Relaxed point defects in NSrF2KCa (P3m1)

Each is one defect in a periodic cell, named by the atoms that it adds and removes. Nearby atoms may have rearranged, and its site needn't be the most stable one. Unless it was free, the lattice is the bulk crystal's, which may come from another functional.

N in place of one K atom (Ca9F18K8N10Sr9, charge -4), loosely relaxed in r2SCAN:
54
Lattice="-10.9711 0 0 -5.4855 -9.5012 0 -5.4855 3.1671 9.0838" pbc="T T T"
N -12.76 -9.34 0.011
N -9.174 -9.344 0.014
N -3.67 -6.234 0.043
N -9.089 -3.075 0.004
N -5.482 -3.037 0.022
N -7.297 -6.232 0.051
Sr -12.773 -7.215 1.43
Sr -9.165 -7.224 1.434
Sr -7.287 -4.078 1.429
Sr -3.67 -4.086 1.425
Sr -5.483 -0.908 1.422
Sr -5.478 -7.337 1.453
Sr -12.724 -0.925 1.546
Sr -9.21 -0.927 1.548
Sr -10.973 -4.004 1.643
N -10.969 -1.87 2.932
F -14.48 -8.196 2.998
F -7.454 -8.198 3.004
F -13.312 -5.326 3.028
F -8.62 -5.324 3.028
F -16.453 -5.141 3.14
F -7.182 -2.025 3.127
F -3.786 -2.036 3.123
F -5.489 1.041 3.211
F -10.969 -4.798 3.897
K -12.643 -3.091 4.686
K -9.291 -3.096 4.685
K -14.365 -0.014 4.706
K -7.59 -0.01 4.707
K -18.144 -6.338 4.776
K -14.764 -6.333 4.775
K -16.457 -3.053 4.806
K -10.965 -6.726 5.162
F -5.499 -0.815 6.234
F -18.284 -4.179 6.289
F -14.637 -4.176 6.29
F -14.372 2.051 6.324
F -7.564 2.06 6.323
F -16.455 -7.229 6.473
F -12.89 -1.091 6.482
F -9.051 -1.093 6.487
F -10.969 -4.076 6.576
Ca -16.448 -5.164 7.884
Ca -20.098 -5.133 7.907
Ca -12.81 -5.133 7.91
Ca -18.305 -1.961 7.936
Ca -14.596 -1.963 7.933
Ca -10.966 -2.003 7.856
Ca -12.791 1.182 7.918
Ca -9.151 1.187 7.911
Ca -16.449 1.079 8.042
N -10.969 -6.202 8.958
N -16.451 -3.049 9.024
N -7.363 0.099 9.079

N in place of one K atom (Ca9F18K8N10Sr9, charge -3, atomic moments summing to 0.7 μB), loosely relaxed in r2SCAN:
54
Lattice="-10.9711 0 0 -5.4855 -9.5012 0 -5.4855 3.1671 9.0838" pbc="T T T"
N -12.78 -9.377 0.039
N -9.156 -9.377 0.043
N -7.309 -6.239 0.03
N -3.657 -6.238 0.027
N -9.119 -3.067 0.023
N -5.482 -3.057 0.045
N -1.847 -3.065 0.013
Sr -5.482 -7.299 1.446
Sr -12.794 -7.244 1.438
Sr -9.14 -7.241 1.442
Sr -7.308 -4.111 1.439
Sr -3.655 -4.108 1.436
Sr -5.484 -0.94 1.434
Sr -10.973 -4.033 1.529
Sr -9.182 -0.94 1.501
Sr -1.78 -0.936 1.5
F -14.526 -8.252 2.983
F -7.401 -8.247 2.987
N -10.99 -1.844 3.004
F -13.282 -5.377 3.06
F -8.653 -5.374 3.067
F -16.452 -5.171 3.138
F -7.21 -2.034 3.123
F -3.776 -2.046 3.117
F -5.482 1.066 3.186
F -10.966 -4.494 3.815
K -12.723 -3.045 4.716
K -9.23 -3.025 4.713
K -14.398 0.01 4.695
K -7.525 0.023 4.7
K -18.153 -6.38 4.792
K -14.756 -6.381 4.786
K -16.461 -3.083 4.785
K -10.962 -6.504 4.967
F -16.451 -0.86 6.246
F -18.28 -4.188 6.317
F -14.648 -4.193 6.319
F -14.495 2.08 6.342
F -7.441 2.095 6.339
F -12.908 -1.055 6.5
F -9.026 -1.049 6.493
F -10.968 2.257 6.512
F -10.969 -4.133 6.56
Ca -20.111 -5.151 7.912
Ca -16.452 -5.175 7.917
Ca -12.792 -5.153 7.913
Ca -18.294 -1.976 7.933
Ca -14.614 -1.975 7.936
Ca -10.969 -1.997 7.859
Ca -12.791 1.154 7.906
Ca -9.144 1.155 7.904
Ca -16.451 1.11 7.958
N -10.967 -6.227 9.05
N -16.452 -3.058 9.083

N in place of one Sr atom (Ca9F18K9N10Sr8, charge +1), loosely relaxed in r2SCAN:
54
Lattice="-10.9711 0 0 -5.4855 -9.5012 0 -5.4855 3.1671 9.0838" pbc="T T T"
N -12.887 -9.489 0.03
N -5.724 -8.928 0.013
N -6.879 -6.883 0.042
N -5.519 -3.252 0.031
N -10.807 -6.323 0.055
N -9.149 -3.159 0.056
N -12.722 -3.035 0.062
N -6.53 -8.04 0.612
Sr -5.514 -1.066 1.411
Sr -9.037 -7.497 1.493
Sr -12.848 -7.369 1.458
Sr -7.235 -4.285 1.467
Sr -3.67 -4.283 1.462
Sr -10.957 -4.211 1.5
Sr -9.162 -0.945 1.472
Sr -1.873 -0.919 1.507
F -7.312 -2.109 3.012
F -12.811 -5.286 3.135
F -9.071 -5.275 3.08
F -14.628 -2.055 3.091
F -10.938 -2.049 3.088
F -5.434 1.039 3.09
F -5.537 -5.006 3.2
F -8.933 0.882 3.206
F -13.046 0.918 3.386
K -14.781 -6.419 4.551
K -18.276 -6.364 4.726
K -10.909 -6.3 4.7
K -12.752 -3.129 4.699
K -9.032 -3.104 4.691
K -10.996 0.021 4.734
K -16.429 -3.071 4.787
K -7.216 -0.017 4.784
K -14.721 -0.041 4.862
F -10.793 -4.106 6.216
F -18.224 -4.227 6.336
F -14.582 -4.222 6.284
F -9.098 -1.007 6.337
F -7.276 2.151 6.284
F -12.9 -1.165 6.422
F -14.761 2.098 6.429
F -11.011 2.089 6.353
F -16.419 -1.018 6.498
Ca -13.108 -5.457 7.582
Ca -16.536 -5.264 7.914
Ca -20.092 -5.065 7.885
Ca -10.776 -2.22 7.897
Ca -18.182 -2.036 7.908
Ca -14.704 -2.023 7.883
Ca -16.445 1.01 7.911
Ca -12.82 1.049 7.907
Ca -9.177 0.977 7.912
N -19.884 -3.04 8.977
N -9.183 3.142 9.02

N in place of one Sr atom (Ca9F18K9N10Sr8, charge +3), loosely relaxed in r2SCAN:
54
Lattice="-10.9711 0 0 -5.4855 -9.5012 0 -5.4855 3.1671 9.0838" pbc="T T T"
N -12.841 -9.478 0.022
N -9.097 -9.48 0.026
N -10.972 -6.31 0.025
N -12.774 -3.181 0.023
N -9.16 -3.183 0.026
N -5.485 -3.214 0.029
N -5.492 -8.762 0.191
N -5.49 -7.395 0.241
N -6.673 -6.712 0.19
N -4.303 -6.716 0.199
Sr -12.883 -7.442 1.503
Sr -9.068 -7.441 1.5
Sr -7.227 -4.27 1.503
Sr -3.74 -4.265 1.501
Sr -10.969 -4.223 1.53
Sr -9.137 -0.958 1.503
Sr -5.485 -1.048 1.454
Sr -1.83 -0.96 1.504
F -10.969 -8.434 3.055
F -12.863 -5.313 3.069
F -9.083 -5.313 3.072
F -14.621 -2.121 3.051
F -7.324 -2.119 3.05
F -10.968 -2.043 3.071
F -5.485 -4.999 3.227
F -8.902 0.915 3.226
F -2.072 0.919 3.223
K -18.217 -6.375 4.669
K -14.694 -6.374 4.667
K -10.973 -6.326 4.693
K -12.788 -3.173 4.693
K -9.146 -3.174 4.695
K -10.973 0.073 4.67
K -16.457 -3.097 4.83
K -14.683 -0.04 4.827
K -7.254 -0.036 4.826
F -10.964 -4.225 6.327
F -14.533 -4.137 6.449
F -14.748 2.139 6.449
F -10.968 2.109 6.378
F -18.37 -4.14 6.456
F -12.826 -1.184 6.455
F -9.109 -1.184 6.452
F -16.454 -1.054 6.503
F -7.19 2.144 6.45
Ca -20.014 -5.343 7.776
Ca -12.904 -5.342 7.77
Ca -10.965 -1.995 7.783
Ca -16.452 -5.284 7.919
Ca -18.159 -2.04 7.86
Ca -14.749 -2.044 7.867
Ca -16.45 0.916 7.868
Ca -12.795 1.055 7.917
Ca -9.145 1.057 7.92

N in place of one Sr atom (Ca9F18K9N10Sr8, charge -1, atomic moments summing to 1.2 μB), loosely relaxed in r2SCAN:
54
Lattice="-10.9711 0 0 -5.4855 -9.5012 0 -5.4855 3.1671 9.0838" pbc="T T T"
N -3.643 -0.046 0.035
N -10.863 -6.351 0.076
N -12.777 -3.202 0.062
N -9.121 -3.157 0.138
N -5.462 -3.161 0.089
N -7.307 0.015 0.063
N -7.305 -5.881 0.273
Sr -12.86 -7.385 1.435
Sr -9.018 -7.448 1.421
Sr -1.759 -1.035 1.442
Sr -9.238 -0.922 1.421
Sr -14.638 -4.321 1.492
Sr -10.965 -4.236 1.518
Sr -5.462 -1.018 1.451
Sr -7.268 -3.975 1.653
F -5.381 1.038 3.104
F -12.766 -5.328 3.19
F -9.128 -5.249 3.188
F -5.507 -5.014 3.244
F -14.528 -2.162 3.155
F -10.972 -2.138 3.199
F -7.215 -2.046 3.241
F -8.905 0.849 3.227
F -12.96 0.962 3.198
K -14.76 -6.48 4.548
K -18.234 -6.343 4.706
K -14.607 -0.097 4.75
K -10.998 0.029 4.683
K -10.891 -6.433 4.758
K -16.325 -3.102 4.836
K -9.067 -3.134 4.808
K -7.203 -0.058 4.826
K -12.773 -3.264 4.908
F -14.691 -4.533 6.213
F -7.4 2.038 6.212
F -10.797 -4.339 6.261
F -18.133 -4.179 6.294
F -9.198 -0.991 6.34
F -14.523 1.942 6.281
F -11.006 2.044 6.346
F -16.344 -1.06 6.432
F -12.808 -1.07 6.385
Ca -12.817 -5.696 7.726
Ca -16.439 -5.275 7.88
Ca -18.212 -2.125 7.932
Ca -16.404 0.955 7.922
Ca -9.147 0.965 7.944
Ca -12.812 1.103 7.94
Ca -20.278 -5.196 8.009
Ca -10.842 -2.08 7.983
Ca -14.678 -1.962 7.956
N -12.857 -3.552 8.424
N -5.521 2.976 8.924
N -19.978 -3.083 8.99

N in place of one Sr atom (Ca9F18K9N10Sr8, charge -3), loosely relaxed in r2SCAN:
54
Lattice="-10.9711 0 0 -5.4855 -9.5012 0 -5.4855 3.1671 9.0838" pbc="T T T"
N -10.947 -6.323 0.037
N -12.777 -3.151 0.042
N -9.142 -3.171 0.12
N -5.509 -3.196 0.06
N -7.363 -0.01 0.059
N -3.708 -0.036 0.072
N -15.222 -6.676 0.71
Sr -12.922 -7.363 1.45
Sr -9.104 -7.394 1.413
Sr -7.27 -4.378 1.444
Sr -3.684 -4.348 1.448
Sr -5.545 -1.083 1.43
Sr -9.248 -0.953 1.449
Sr -1.801 -1.016 1.416
Sr -10.991 -4.239 1.457
F -14.592 -2.176 3.137
F -11.017 -8.387 3.151
F -12.766 -5.264 3.21
F -9.205 -5.277 3.225
F -10.986 -2.16 3.223
F -7.298 -2.109 3.191
F -13.004 0.945 3.226
F -5.654 -5.028 3.309
F -8.992 0.784 3.312
K -14.802 -6.428 4.507
K -18.311 -6.396 4.726
K -14.737 -0.069 4.672
K -11.04 0.02 4.718
K -16.403 -3.087 4.781
K -7.22 -0.015 4.793
K -11 -6.346 4.872
K -12.813 -3.183 4.853
K -9.083 -3.139 4.868
F -14.69 -4.366 6.219
F -18.116 -4.268 6.235
F -9.12 -0.893 6.232
F -7.493 2.122 6.209
F -12.959 -0.978 6.261
F -14.63 1.92 6.255
F -11.029 2.084 6.321
F -10.946 -4.203 6.421
F -16.421 -1.049 6.357
Ca -16.513 -5.264 7.929
Ca -14.668 -2.073 7.9
Ca -18.151 -2.041 7.852
Ca -16.439 0.984 7.899
Ca -9.148 0.998 7.918
Ca -12.806 -5.288 7.989
Ca -12.858 1.021 7.952
Ca -20.324 -5.17 8.18
Ca -10.976 -2.327 8.172
N -19.763 -2.963 8.867
N -5.577 2.946 8.939
N -13.028 -3.154 8.953

N in place of one Sr atom (Ca9F18K9N10Sr8, charge +2, atomic moments summing to 0.7 μB), loosely relaxed in r2SCAN:
54
Lattice="-10.9711 0 0 -5.4855 -9.5012 0 -5.4855 3.1671 9.0838" pbc="T T T"
N -10.814 -6.321 0.032
N -9.15 -3.166 0.023
N -5.514 -3.24 0.029
N -12.716 -3.036 0.036
N -7.387 0.011 0.031
N -5.647 -8.879 0.173
N -6.826 -6.809 0.202
N -6.387 -7.932 0.593
Sr -5.52 -1.072 1.422
Sr -9.155 -7.482 1.525
Sr -12.89 -7.37 1.455
Sr -7.252 -4.252 1.485
Sr -3.686 -4.311 1.456
Sr -10.958 -4.213 1.494
Sr -9.139 -0.981 1.486
Sr -1.918 -1.016 1.531
F -7.346 -2.128 3.027
F -12.816 -5.286 3.114
F -9.092 -5.287 3.079
F -14.632 -2.067 3.089
F -10.954 -2.059 3.08
F -5.447 1.043 3.09
F -5.523 -5.015 3.177
F -8.936 0.896 3.183
F -13.038 0.922 3.259
K -14.766 -6.41 4.562
K -18.248 -6.38 4.68
K -10.938 -6.305 4.7
K -12.767 -3.149 4.697
K -9.101 -3.145 4.724
K -10.997 0.05 4.687
K -16.44 -3.094 4.784
K -14.675 -0.022 4.84
K -7.241 -0.015 4.783
F -18.243 -4.266 6.331
F -14.556 -4.22 6.33
F -10.919 -4.184 6.342
F -9.144 -1.008 6.331
F -7.261 2.173 6.335
F -12.864 -1.19 6.432
F -14.767 2.136 6.433
F -10.993 2.096 6.364
F -16.412 -1.021 6.459
Ca -13.092 -5.445 7.616
Ca -20.01 -5.085 7.838
Ca -10.747 -2.129 7.841
Ca -14.735 -2.01 7.841
Ca -16.432 0.936 7.85
Ca -16.52 -5.268 7.905
Ca -18.192 -2.046 7.894
Ca -9.172 0.995 7.904
Ca -12.808 1.054 7.893
N -19.91 -3.054 8.933
N -14.616 -6.328 9.049

N in place of one Sr atom (Ca9F18K9N10Sr8, charge -2, atomic moments summing to 0.6 μB), loosely relaxed in r2SCAN:
54
Lattice="-10.9711 0 0 -5.4855 -9.5012 0 -5.4855 3.1671 9.0838" pbc="T T T"
N -3.646 -0.104 0.007
N -10.902 -6.352 0.074
N -12.771 -3.216 0.071
N -9.131 -3.125 0.129
N -5.455 -3.128 0.104
N -7.313 0.016 0.051
N -7.331 -5.826 0.308
Sr -8.938 -7.423 1.337
Sr -12.845 -7.392 1.429
Sr -5.451 -1.013 1.438
Sr -1.769 -1.041 1.429
Sr -9.238 -0.924 1.418
Sr -3.684 -4.313 1.479
Sr -10.945 -4.243 1.509
Sr -7.285 -3.996 1.655
F -5.401 1.01 3.116
F -12.768 -5.321 3.194
F -9.158 -5.205 3.234
F -14.5 -2.174 3.182
F -10.982 -2.144 3.214
F -7.203 -2.025 3.247
F -8.912 0.839 3.236
F -12.947 0.96 3.198
F -16.468 -5.014 3.264
K -14.756 -6.489 4.539
K -10.891 -6.453 4.73
K -18.254 -6.334 4.689
K -14.603 -0.091 4.736
K -10.991 0.015 4.696
K -16.329 -3.088 4.832
K -9.051 -3.095 4.812
K -7.178 -0.036 4.822
K -12.755 -3.284 4.958
F -14.722 -4.546 6.186
F -10.724 -4.389 6.207
F -7.387 2.065 6.192
F -18.133 -4.179 6.28
F -9.119 -0.948 6.302
F -14.529 1.941 6.269
F -11.029 2.049 6.313
F -16.331 -1.055 6.424
F -12.815 -1.038 6.373
Ca -12.826 -5.649 7.734
Ca -16.422 -5.275 7.891
Ca -18.232 -2.124 7.922
Ca -9.162 0.949 7.94
Ca -16.405 0.953 7.92
Ca -12.798 1.089 7.947
Ca -20.288 -5.192 8.017
Ca -14.655 -1.99 7.989
Ca -10.971 -2.158 8.083
N -12.895 -3.577 8.457
N -5.518 2.967 8.935
N -19.974 -3.093 9.012

N in place of one Ca atom (Ca8F18K9N10Sr9, charge +1), loosely relaxed in r2SCAN:
54
Lattice="-10.9711 0 0 -5.4855 -9.5012 0 -5.4855 3.1671 9.0838" pbc="T T T"
N -3.708 -6.265 0.014
N -8.988 -3.157 0.005
N -5.165 -2.551 0.032
N -0.079 0.004 0.032
N -3.982 -0.494 0.081
N -7.382 0.043 0.122
N -12.567 -3.308 0.152
Sr -9.102 -7.504 1.321
Sr -7.215 -4.229 1.327
Sr -3.577 -4.104 1.335
Sr -10.86 -4.306 1.424
Sr -1.869 -1.199 1.367
Sr -5.481 -7.385 1.466
Sr -12.859 -7.284 1.463
Sr -9.244 -1.068 1.464
Sr -5.773 -0.898 1.794
F -9.006 -5.353 2.859
F -12.811 -5.273 3.126
F -16.433 -5.214 3.063
F -10.984 -2.105 3.123
F -12.834 0.984 3.062
F -10.941 -8.376 3.191
F -7.364 -2.182 3.194
F -14.684 -2.092 3.165
F -9.14 1.046 3.165
K -7.393 -6.302 4.54
K -10.835 -6.257 4.634
K -9.151 -3.329 4.64
K -12.815 -3.168 4.688
K -16.452 -3.221 4.807
K -14.582 0.014 4.807
K -14.658 -6.413 4.892
K -10.917 0.054 4.906
K -7.468 0.081 5.036
F -16.86 -7.172 6.225
F -12.488 -7.172 6.265
F -9.186 -1.444 6.27
F -16.459 -1.061 6.348
F -18.321 -4.324 6.363
F -14.553 -4.259 6.366
F -10.983 -4.232 6.366
F -12.737 -1.119 6.362
F -14.564 2.181 6.37
Ca -10.895 -2.257 7.739
Ca -16.641 -5.339 7.836
Ca -12.657 -5.314 7.753
Ca -20.121 -5.282 7.925
Ca -18.268 -2.083 7.883
Ca -14.58 -2.143 7.851
Ca -16.482 1.021 7.892
Ca -12.836 1.238 7.851
N -9.927 1.584 8.513
N -16.392 -3.312 9.082
N -12.762 -3.197 9.058

N in place of one Ca atom (Ca8F18K9N10Sr9, charge +3), loosely relaxed in r2SCAN:
54
Lattice="-10.9711 0 0 -5.4855 -9.5012 0 -5.4855 3.1671 9.0838" pbc="T T T"
N -10.908 -6.467 0.017
N -3.71 -6.274 0.037
N -8.997 -3.159 0.028
N -0.077 -0.003 0.045
N -7.296 -0.013 0.106
N -12.624 -3.258 0.215
Sr -9.102 -7.382 1.395
Sr -7.337 -4.302 1.418
Sr -5.479 -7.402 1.487
Sr -12.837 -7.31 1.466
Sr -10.873 -4.3 1.451
Sr -14.475 -4.224 1.464
Sr -12.722 -1.179 1.493
Sr -9.221 -1.069 1.472
Sr -5.793 -0.889 1.778
F -9.02 -5.381 2.935
F -3.814 -2.037 2.959
F -12.828 -5.271 3.126
F -5.466 -5.177 3.055
F -7.311 -2.172 3.122
F -10.992 -2.092 3.129
F -9.124 1.042 3.125
F -1.909 0.978 3.067
F -5.446 1.065 3.118
K -18.297 -6.337 4.62
K -10.872 -6.301 4.644
K -9.139 -3.297 4.639
K -12.844 -3.142 4.715
K -16.463 -3.188 4.818
K -14.621 -0.003 4.814
K -14.644 -6.4 4.857
K -10.909 0.051 4.873
K -7.479 0.083 5.01
F -12.541 -7.193 6.309
F -9.194 -1.408 6.303
F -16.726 -7.219 6.356
F -18.353 -4.305 6.362
F -14.597 -4.271 6.398
F -10.965 -4.245 6.359
F -12.729 -1.054 6.406
F -16.493 -1.045 6.387
F -14.591 2.188 6.362
Ca -12.609 -5.282 7.742
Ca -10.893 -2.307 7.729
Ca -16.705 -5.213 7.761
Ca -12.976 1.226 7.772
Ca -20.145 -5.273 7.919
Ca -14.596 -2.134 7.855
Ca -18.321 -2.032 7.893
Ca -16.541 1.037 7.882
N -9.85 1.546 8.741
N -10.479 0.543 8.751
N -9.328 2.615 8.836
N -12.773 -3.194 9.079

N in place of one Ca atom (Ca8F18K9N10Sr9, charge -1, atomic moments summing to 1.3 μB), loosely relaxed in r2SCAN:
54
Lattice="-10.9711 0 0 -5.4855 -9.5012 0 -5.4855 3.1671 9.0838" pbc="T T T"
N -16.441 -9.481 0.034
N -10.936 -6.307 0.002
N -7.251 -6.279 0.031
N -9.073 -3.122 0.033
N -14.631 -6.332 0.058
N -5.485 -3.143 0.131
N -7.325 0.014 0.064
N -9.136 -9.294 0.203
N -12.629 -3.252 0.193
Sr -12.761 -7.353 1.422
Sr -14.515 -4.21 1.388
Sr -10.904 -4.228 1.449
Sr -7.325 -4.222 1.43
Sr -1.884 -1.084 1.378
Sr -5.43 -0.943 1.398
Sr -5.482 -7.412 1.488
Sr -9.118 -7.308 1.455
Sr -9.172 -1.024 1.488
F -12.809 -5.319 3.136
F -16.395 -5.18 3.122
F -9.079 -5.228 3.067
F -14.686 -2.131 3.089
F -7.207 -2.089 3.117
F -5.53 1.085 3.135
F -10.923 -2.04 3.195
F -12.724 1.075 3.194
F -9.165 1.057 3.191
K -7.328 -6.241 4.624
K -9.076 -3.211 4.624
K -10.868 -6.265 4.688
K -12.788 -3.192 4.659
K -14.651 0.043 4.665
K -16.437 -3.145 4.821
K -14.593 -6.395 4.852
K -7.359 0.079 4.851
K -10.874 0.063 5.198
F -16.661 -7 6.244
F -8.91 -1.414 6.242
F -13.065 -1.2 6.182
F -12.514 -7.215 6.28
F -18.317 -4.236 6.334
F -14.575 -4.245 6.343
F -10.894 -4.175 6.285
F -16.455 -0.984 6.339
F -14.556 2.173 6.293
Ca -10.909 -2.351 7.817
Ca -12.974 1.242 7.823
Ca -12.856 -5.351 7.929
Ca -20.086 -5.254 7.913
Ca -16.39 -5.286 7.907
Ca -14.575 -2.071 7.865
Ca -18.262 -2.041 7.903
N -10.921 0.03 7.94
Ca -16.55 1.058 7.928

N in place of one Ca atom (Ca8F18K9N10Sr9, charge -3), loosely relaxed in r2SCAN:
54
Lattice="-10.9711 0 0 -5.4855 -9.5012 0 -5.4855 3.1671 9.0838" pbc="T T T"
N -9.113 -9.34 0.003
N -7.386 -6.379 0.028
N -3.688 -6.334 0.004
N -9.228 -3.19 0.032
N -6.004 -3.458 0.414
Sr -3.735 -4.128 1.237
Sr -5.446 -1.161 1.225
Sr -1.866 -1.065 1.274
Sr -12.814 -7.393 1.357
Sr -9.197 -7.419 1.392
Sr -5.516 -7.39 1.416
Sr -11.035 -4.243 1.391
Sr -9.167 -1.065 1.416
Sr -7.559 -4.353 1.623
F -14.54 -8.385 3.016
F -7.398 -8.442 2.99
F -11.015 -2.167 2.978
F -3.699 -2.127 3.049
F -12.78 -5.211 3.086
F -5.446 1.073 3.096
F -16.489 -5.374 3.165
F -9.217 -5.314 3.181
F -7.426 -2.108 3.171
K -14.546 -6.313 4.618
K -7.28 0.038 4.616
K -18.341 -6.464 4.67
K -10.886 -6.27 4.668
K -16.554 -3.228 4.707
K -9.297 -3.145 4.67
K -12.78 -3.027 4.663
K -14.534 -0.036 4.658
F -12.496 -7.263 6.106
F -16.444 -6.846 6.13
F -8.728 -1.305 6.148
F -7.507 -4.321 6.197
F -14.564 -4.146 6.201
F -16.382 -1.049 6.2
F -11.07 -4.179 6.279
F -14.636 2.016 6.277
F -12.952 -1.116 6.433
K -8.981 1.165 7.168
Ca -20.117 -5.266 7.865
Ca -16.444 -5.327 7.852
Ca -12.815 -5.218 7.857
Ca -18.335 -2.055 7.851
Ca -14.663 -2.118 7.885
Ca -11.098 -2.041 7.943
Ca -12.828 0.927 7.945
Ca -16.432 1.04 7.852
N -10.617 0.219 8.557
N -10.957 -6.312 9.047
N -16.504 -3.182 9.01
N -18.141 -0.031 9.077
N -12.824 3.157 9.081

N in place of one Ca atom (Ca8F18K9N10Sr9, charge +2, atomic moments summing to 0.7 μB), relaxed in r2SCAN:
54
Lattice="-10.9711 0 0 -5.4855 -9.5012 0 -5.4855 3.1671 9.0838" pbc="T T T"
N -10.913 -6.464 0.007
N -3.703 -6.27 0.03
N -8.998 -3.155 0.006
N -0.078 0.005 0.034
N -7.354 0.02 0.111
N -12.592 -3.293 0.182
Sr -9.101 -7.417 1.362
Sr -10.851 -4.294 1.439
Sr -7.281 -4.26 1.37
Sr -3.547 -4.163 1.394
Sr -1.818 -1.191 1.403
Sr -5.486 -7.391 1.473
Sr -12.843 -7.302 1.467
Sr -9.24 -1.069 1.469
Sr -5.766 -0.896 1.756
F -8.998 -5.369 2.912
F -10.929 -8.403 3.144
F -12.828 -5.262 3.113
F -16.428 -5.195 3.06
F -7.332 -2.174 3.142
F -11.003 -2.098 3.118
F -3.77 -2.056 3.055
F -12.86 0.978 3.058
F -9.135 1.046 3.142
K -18.307 -6.33 4.595
K -10.854 -6.272 4.636
K -9.141 -3.307 4.635
K -12.845 -3.147 4.695
K -16.454 -3.201 4.806
K -14.599 0.006 4.807
K -14.641 -6.401 4.864
K -10.919 0.045 4.872
K -7.468 0.082 5.016
F -16.758 -7.211 6.316
F -12.515 -7.179 6.283
F -9.19 -1.418 6.283
F -18.326 -4.317 6.361
F -14.575 -4.27 6.387
F -10.981 -4.226 6.355
F -16.469 -1.054 6.363
F -12.733 -1.087 6.387
F -14.573 2.185 6.362
Ca -12.633 -5.291 7.743
Ca -10.886 -2.266 7.741
Ca -16.672 -5.274 7.811
Ca -12.91 1.236 7.812
Ca -20.134 -5.27 7.916
Ca -18.294 -2.065 7.88
Ca -14.592 -2.136 7.852
Ca -16.505 1.032 7.885
N -9.812 1.465 8.67
N -10.651 0.57 9.012
N -9.458 2.637 9.036
N -12.767 -3.19 9.066

N in place of one Ca atom (Ca8F18K9N10Sr9, charge -2, atomic moments summing to 0.7 μB), loosely relaxed in r2SCAN:
54
Lattice="-10.9711 0 0 -5.4855 -9.5012 0 -5.4855 3.1671 9.0838" pbc="T T T"
N -9.156 -9.375 0.042
N -7.338 -6.339 0.013
N -9.204 -3.185 0.023
N -7.328 -0.013 0.004
N -5.931 -3.297 0.457
Sr -3.7 -4.15 1.23
Sr -12.831 -7.375 1.347
Sr -1.868 -1.08 1.306
Sr -5.464 -1.023 1.346
Sr -9.181 -7.395 1.385
Sr -5.505 -7.416 1.435
Sr -11.028 -4.244 1.384
Sr -9.177 -1.056 1.43
Sr -7.555 -4.344 1.589
F -14.539 -8.388 3.02
F -7.4 -8.425 2.986
F -11.003 -2.181 2.976
F -16.502 -5.332 3.131
F -9.198 -5.318 3.15
F -12.816 -5.234 3.059
F -7.352 -2.096 3.138
F -3.702 -2.121 3.058
F -5.463 1.037 3.081
K -14.601 -6.319 4.63
K -10.9 -6.277 4.643
K -9.25 -3.155 4.638
K -18.334 -6.441 4.669
K -16.512 -3.211 4.72
K -12.788 -3.058 4.655
K -14.523 -0.019 4.678
K -7.309 0.049 4.662
F -12.537 -7.181 6.145
F -16.484 -6.92 6.18
F -18.421 -4.292 6.226
F -14.567 -4.179 6.239
F -8.801 -1.316 6.173
F -16.397 -1.026 6.222
F -11.034 -4.165 6.28
F -14.639 2.06 6.293
F -12.956 -1.14 6.419
K -8.981 1.157 7.185
Ca -16.462 -5.304 7.839
Ca -11.044 -2.204 7.835
Ca -18.32 -2.08 7.825
Ca -20.113 -5.294 7.866
Ca -12.821 -5.263 7.858
Ca -14.658 -2.109 7.867
Ca -16.439 1.042 7.851
Ca -12.849 0.98 7.917
N -10.688 0.06 8.45
N -16.492 -3.18 9.019
N -10.973 -6.323 9.05
N -9.186 -3.172 9.069
N -18.163 -0.04 9.082

K in place of one F atom (Ca9F17K10N9Sr9, charge +2), loosely relaxed in r2SCAN:
54
Lattice="-10.9711 0 0 -5.4855 -9.5012 0 -5.4855 3.1671 9.0838" pbc="T T T"
N -14.611 -6.323 0.014
N -7.324 -6.332 0.014
N -10.981 -0.024 0.015
N -10.975 -6.278 0.13
N -12.746 -3.198 0.135
N -9.199 -3.197 0.137
Sr -5.487 -1.059 1.26
Sr -12.833 -7.415 1.437
Sr -9.119 -7.411 1.434
Sr -5.475 -7.396 1.403
Sr -7.283 -4.239 1.435
Sr -3.688 -4.235 1.437
Sr -9.137 -1.013 1.435
Sr -1.841 -1.026 1.443
Sr -10.975 -4.228 1.566
F -14.633 -2.114 3.046
F -7.322 -2.111 3.041
F -5.49 1.058 3.042
F -12.805 -5.281 3.118
F -9.14 -5.277 3.116
F -10.971 -2.113 3.114
F -16.46 -5.304 3.158
F -12.778 1.074 3.158
F -9.161 1.065 3.166
K -10.975 -0.142 4.648
K -14.509 -6.266 4.654
K -7.44 -6.261 4.661
K -16.464 -3.091 4.67
K -14.698 -0.039 4.669
K -7.244 -0.043 4.672
K -10.971 -6.38 4.758
K -12.84 -3.145 4.758
K -9.104 -3.142 4.761
F -18.182 -4.189 6.315
F -14.744 -4.201 6.298
F -10.973 -4.225 6.293
F -12.88 -0.974 6.305
F -9.068 -0.966 6.298
F -14.605 1.995 6.312
F -7.346 1.999 6.303
F -16.455 -1.063 6.4
K -10.967 2.101 6.958
Ca -20.128 -5.273 7.87
Ca -12.796 -5.28 7.856
Ca -16.452 -4.895 7.932
Ca -18.251 -2.092 7.944
Ca -10.971 -2.124 7.863
Ca -13.139 0.855 7.939
Ca -8.804 0.855 7.935
Ca -16.458 1.014 7.942
Ca -14.66 -2.096 7.952
N -18.246 -6.357 8.894
N -14.666 -6.36 8.903
N -10.97 0.042 8.902
